Relaxed surfaces of K2Cu2TiS4 (P42/mcm)

Miller indices refer to the conventional cell with roughly a = 5.5 Å, c = 12.7 Å. A slab's termination, or an adsorbate's site, needn't be the most stable one. Unless it was free, the lattice is the bulk crystal's, which may come from another functional.

A (001) slab (4 Cu, 4 K, 8 S and 2 Ti atoms), relaxed in r2SCAN:
18
Lattice="5.532 0 0 0 5.532 0 0 0 28.4246" pbc="T T F"
K 3.985 3.985 8.296
S 4.199 1.303 9.706
S 1.303 4.199 9.706
Ti 0.006 0.006 10.995
Cu 2.756 0.016 11.005
Cu 0.016 2.756 11.005
S 1.325 1.325 12.291
S 4.2 4.2 12.271
K 4.101 1.431 14.212
K 1.431 4.101 14.212
S 4.207 4.207 16.134
S 1.332 1.332 16.154
Cu 5.516 2.776 17.42
Cu 2.776 5.516 17.42
Ti 5.526 5.526 17.429
S 4.229 1.333 18.718
S 1.333 4.229 18.718
K 1.547 1.547 20.129

A (001) slab (4 Cu, 4 K, 8 S and 2 Ti atoms), relaxed in r2SCAN with the first 7 atoms held:
18
Lattice="5.532 0 0 0 5.532 0 0 0 26.4928" pbc="T T F"
K 1.432 1.432 12.281
K 4.1 4.1 12.281
S 4.205 1.327 14.212
S 1.327 4.205 14.212
Ti 0 0 15.497
Cu 2.766 0 15.497
Cu 0 2.766 15.497
S 1.35 1.35 8.056
S 4.182 4.182 8.056
Ti 0 0 9.225
Cu 2.766 0 9.176
Cu 0 2.766 9.176
S 4.193 1.339 10.53
S 1.339 4.193 10.53
S 1.319 1.319 16.844
S 4.213 4.213 16.844
K 4.085 1.447 18.431
K 1.447 4.085 18.431
